Relaxed structures: F-43m InP(110) on Pnma Sr3SiO(001)

3 cells of InP(110) on 1 of Sr3SiO(001), with [1-1-2] along [100]; the film is strained by −1.4% and −1.4% in the plane and +1.2% along its normal. The learned potential PET-MAD placed the film on the substrate, for up to three pairs of terminations. DFT then relaxed up to 6 Å on each side of the interface, with the rest of the substrate held and the rest of the film rigid, and the same atoms of each slab alone.

The interface (33 In, 14 O, 33 P, 14 Si and 42 Sr atoms), relaxed in r2SCAN+rVV10:
136
Lattice="7.1072 0 0 0 10.0566 0 0 0 60.48" pbc="T T F"
Sr 5.824 5.06 6.883
Sr 5.819 10.026 6.882
Sr 3.343 2.517 7.847
O 3.723 0.046 8.177
O 3.723 4.984 8.179
Sr 3.45 7.542 8.279
Si 6.992 7.544 8.29
Si 6.879 2.513 8.378
Sr 1.541 0.147 9.646
Sr 1.543 4.88 9.651
Sr 5.056 0.238 10.238
Sr 5.056 4.787 10.238
Sr 7.034 7.542 11.4
Si 3.354 2.515 11.708
O 7.098 5.041 11.747
Si 3.598 7.54 11.696
O 7.098 10.041 11.747
Sr 0.044 2.514 12.103
Sr 1.954 5.318 13.307
Sr 1.954 9.767 13.307
Sr 5.507 5.318 13.664
Sr 5.507 9.767 13.664
Sr 3.598 2.514 14.868
Si 0.117 7.543 15.241
O 3.554 0 15.265
Si 6.99 2.514 15.29
O 3.554 5.028 15.265
Sr 3.509 7.543 15.663
Sr 1.6 0.29 16.867
Sr 1.6 4.738 16.867
Sr 5.154 0.29 17.224
Sr 5.154 4.738 17.224
Sr 7.063 7.543 18.428
O 0 0 18.826
Si 3.437 2.514 18.801
O 0 5.028 18.826
Si 3.671 7.543 18.85
Sr 0.044 2.514 19.223
Sr 1.954 5.318 20.427
Sr 1.954 9.767 20.427
Sr 5.507 5.318 20.784
Sr 5.507 9.767 20.784
Sr 3.598 2.514 21.988
O 3.554 0 22.386
Si 6.99 2.514 22.411
O 3.554 5.028 22.386
Si 0.117 7.543 22.361
Sr 3.509 7.543 22.783
Sr 1.6 0.29 23.988
Sr 1.6 4.738 23.988
Sr 5.154 0.29 24.344
Sr 5.154 4.738 24.344
Sr 7.063 7.543 25.548
O 7.078 0.061 25.844
Si 3.469 2.524 25.865
O 7.1 4.995 25.898
Si 3.627 7.534 25.902
Sr 7.077 2.543 26.21
Sr 2.064 9.993 27.374
Sr 2.046 5.096 27.522
Sr 5.599 9.912 27.986
Sr 5.684 5.209 28.259
Si 0.442 7.701 28.737
O 3.518 10.037 29.239
Si 0.293 2.516 29.275
Sr 3.824 2.491 29.298
O 3.53 5.053 29.379
Sr 3.544 7.567 29.692
Sr 1.697 0.3 30.981
In 6.978 7.422 31.194
Sr 2.27 4.795 31.584
In 6.5 2.674 31.833
P 6.108 5.195 32.063
P 4.155 1.668 32.257
P 2.253 7.842 32.498
In 4.592 9.197 32.573
P 0.706 1.558 34.103
P 3.023 4.903 34.421
In 0.952 9.046 34.43
In 3.122 2.402 34.507
In 5.422 5.655 34.453
P 5.652 8.207 34.608
In 6.76 2.295 36.42
P 4.337 1.512 36.538
P 6.68 4.834 36.518
In 1.962 5.658 36.536
P 1.993 8.211 36.57
In 4.353 9.069 36.596
P 0.777 1.503 38.636
In 3.167 2.326 38.637
P 3.146 4.856 38.636
In 5.536 5.678 38.637
P 5.515 8.208 38.636
In 0.798 9.03 38.637
P 4.33 1.503 40.742
In 6.721 2.326 40.742
P 6.699 4.856 40.742
In 1.982 5.678 40.742
P 1.961 8.208 40.742
In 4.351 9.03 40.742
P 0.777 1.503 42.847
In 3.167 2.326 42.847
P 3.146 4.856 42.847
In 5.536 5.678 42.847
P 5.515 8.208 42.847
In 0.798 9.03 42.847
P 4.33 1.503 44.952
In 6.721 2.326 44.952
P 6.699 4.856 44.952
In 1.982 5.678 44.952
P 1.961 8.208 44.952
In 4.351 9.03 44.952
P 0.777 1.503 47.057
In 3.167 2.326 47.057
P 3.146 4.856 47.057
In 5.536 5.678 47.057
P 5.515 8.208 47.057
In 0.798 9.03 47.057
In 6.702 2.341 49.125
In 1.964 5.693 49.125
In 4.333 9.045 49.125
P 4.305 1.522 49.186
P 6.674 4.874 49.186
P 1.936 8.226 49.186
P 0.772 1.511 51.236
P 3.141 4.863 51.236
P 5.51 8.215 51.236
In 3.159 2.336 51.345
In 5.528 5.688 51.345
In 0.79 9.04 51.345
In 6.377 2.571 52.933
In 1.639 5.923 52.933
In 4.008 9.276 52.933
P 4.174 1.617 53.6
P 6.543 4.969 53.6
P 1.805 8.321 53.6

The strained slab of F-43m InP(110) alone (33 In and 33 P atoms), relaxed in r2SCAN+rVV10:
66
Lattice="7.1072 0 0 0 10.0566 0 0 0 34.56" pbc="T T F"
P 4.117 1.648 6.516
P 6.485 5.001 6.516
P 1.747 8.353 6.516
In 6.328 2.599 7.185
In 1.589 5.951 7.185
In 3.959 9.303 7.185
In 3.12 2.356 8.768
In 5.489 5.708 8.768
In 0.75 9.06 8.768
P 0.724 1.535 8.89
P 3.093 4.887 8.89
P 5.462 8.24 8.89
P 4.251 1.551 10.938
P 6.62 4.903 10.938
P 1.882 8.255 10.938
In 6.652 2.369 10.995
In 1.913 5.721 10.995
In 4.283 9.073 10.995
P 0.725 1.533 13.069
In 3.115 2.355 13.07
P 3.094 4.885 13.069
In 5.484 5.707 13.07
P 5.463 8.237 13.069
In 0.746 9.059 13.07
P 4.279 1.533 15.175
In 6.669 2.355 15.175
P 6.648 4.885 15.175
In 1.931 5.707 15.175
P 1.91 8.237 15.175
In 4.3 9.059 15.175
P 0.725 1.533 17.28
In 3.115 2.355 17.28
P 3.094 4.885 17.28
In 5.484 5.707 17.28
P 5.463 8.237 17.28
In 0.746 9.059 17.28
P 4.279 1.533 19.385
In 6.669 2.355 19.385
P 6.648 4.885 19.385
In 1.931 5.707 19.385
P 1.91 8.237 19.385
In 4.3 9.059 19.385
P 0.725 1.533 21.49
In 3.115 2.355 21.49
P 3.094 4.885 21.49
In 5.484 5.707 21.49
P 5.463 8.237 21.49
In 0.746 9.059 21.49
P 4.253 1.551 23.619
In 6.651 2.37 23.558
P 6.622 4.904 23.619
In 1.913 5.723 23.558
P 1.884 8.256 23.619
In 4.282 9.075 23.558
P 0.72 1.54 25.669
P 3.089 4.892 25.669
P 5.458 8.244 25.669
In 3.108 2.365 25.778
In 5.477 5.717 25.778
In 0.739 9.069 25.778
In 6.326 2.601 27.366
In 1.588 5.953 27.366
In 3.957 9.305 27.366
P 4.122 1.646 28.033
P 6.491 4.999 28.033
P 1.753 8.351 28.033

The interface (33 In, 14 O, 33 P, 14 Si and 42 Sr atoms), relaxed in r2SCAN+rVV10:
136
Lattice="7.1072 0 0 0 10.0566 0 0 0 60.48" pbc="T T F"
Sr 0.956 9.999 6.827
Sr 5.997 5.068 6.879
Sr 3.593 2.464 7.772
O 3.12 0.026 8.059
O 3.875 4.967 8.132
Sr 3.546 7.569 8.21
Si 7.077 7.533 8.313
Si 7.031 2.485 8.363
Sr 1.688 4.856 9.643
Sr 5.299 0.147 9.91
Sr 1.795 0.265 10.051
Sr 5.162 4.786 10.21
Sr 7.073 7.525 11.402
Si 3.502 2.482 11.704
Si 3.632 7.553 11.668
O 0.04 5.03 11.758
O 7.1 10.038 11.768
Sr 0.044 2.514 12.118
Sr 1.954 5.318 13.322
Sr 1.954 9.767 13.322
Sr 5.507 5.318 13.679
Sr 5.507 9.767 13.679
Sr 3.598 2.514 14.883
O 3.554 0 15.28
Si 6.99 2.514 15.305
O 3.554 5.028 15.28
Si 0.117 7.543 15.255
Sr 3.509 7.543 15.678
Sr 1.6 0.29 16.882
Sr 1.6 4.738 16.882
Sr 5.154 0.29 17.239
Sr 5.154 4.738 17.239
Sr 7.063 7.543 18.443
O 0 0 18.84
Si 3.437 2.514 18.816
O 0 5.028 18.84
Si 3.671 7.543 18.865
Sr 0.044 2.514 19.238
Sr 1.954 5.318 20.442
Sr 1.954 9.767 20.442
Sr 5.507 5.318 20.799
Sr 5.507 9.767 20.799
Sr 3.598 2.514 22.003
O 3.554 0 22.401
Si 6.99 2.514 22.425
O 3.554 5.028 22.401
Si 0.117 7.543 22.376
Sr 3.509 7.543 22.798
Sr 1.6 0.29 24.002
Sr 1.6 4.738 24.002
Sr 5.154 0.29 24.359
Sr 5.154 4.738 24.359
Sr 7.063 7.543 25.563
O 0.013 0.041 25.907
O 7.071 4.973 25.916
Si 3.477 2.532 26.012
Si 3.699 7.584 25.961
Sr 0.047 2.502 26.332
Sr 2.013 5.281 27.354
Sr 1.994 9.9 27.706
Sr 5.527 9.806 27.89
Sr 5.384 5.164 28.005
Si 0.29 7.395 28.808
Sr 3.502 2.583 29.333
O 3.24 5.115 29.38
O 3.75 10.012 29.437
Si 7.071 2.28 29.493
Sr 3.472 7.547 29.988
Sr 1.14 4.845 30.817
In 7.085 8.16 31.127
Sr 4.722 0.406 31.6
In 0.847 1.806 32.03
P 5.855 6.134 32.183
P 1.71 9.476 32.284
P 3.251 2.854 32.427
In 3.774 5.195 33.064
P 6.85 2.768 34.325
P 4.68 9.507 34.437
In 6.833 5.331 34.467
P 2.106 6.273 34.568
In 2.253 8.838 34.641
In 4.423 1.97 34.655
In 0.853 2.068 36.543
P 5.721 6.215 36.599
In 5.676 8.771 36.609
P 3.258 2.887 36.675
In 3.321 5.404 36.668
P 0.957 9.596 36.662
In 4.487 2.05 38.732
P 6.877 2.872 38.731
In 6.856 5.402 38.732
P 2.139 6.224 38.731
In 2.118 8.754 38.732
P 4.508 9.577 38.731
In 0.933 2.05 40.837
P 3.323 2.872 40.837
In 3.302 5.402 40.837
P 5.692 6.224 40.837
In 5.671 8.754 40.837
P 0.954 9.577 40.837
In 4.487 2.05 42.942
P 6.877 2.872 42.942
In 6.856 5.402 42.942
P 2.139 6.224 42.942
In 2.118 8.754 42.942
P 4.508 9.577 42.942
In 0.933 2.05 45.047
P 3.323 2.872 45.047
In 3.302 5.402 45.047
P 5.692 6.224 45.047
In 5.671 8.754 45.047
P 0.954 9.577 45.047
In 4.487 2.05 47.152
P 6.877 2.872 47.152
In 6.856 5.402 47.152
P 2.139 6.224 47.152
In 2.118 8.754 47.152
P 4.508 9.577 47.152
In 0.951 2.035 49.22
In 3.32 5.387 49.22
In 5.689 8.739 49.22
P 3.349 2.853 49.281
P 5.718 6.206 49.281
P 0.98 9.558 49.281
P 6.882 2.865 51.331
P 2.143 6.217 51.331
P 4.513 9.569 51.331
In 4.494 2.04 51.44
In 6.863 5.392 51.44
In 2.125 8.744 51.44
In 1.276 1.804 53.028
In 3.645 5.157 53.028
In 6.014 8.509 53.028
P 3.48 2.759 53.695
P 5.849 6.111 53.695
P 1.111 9.463 53.695
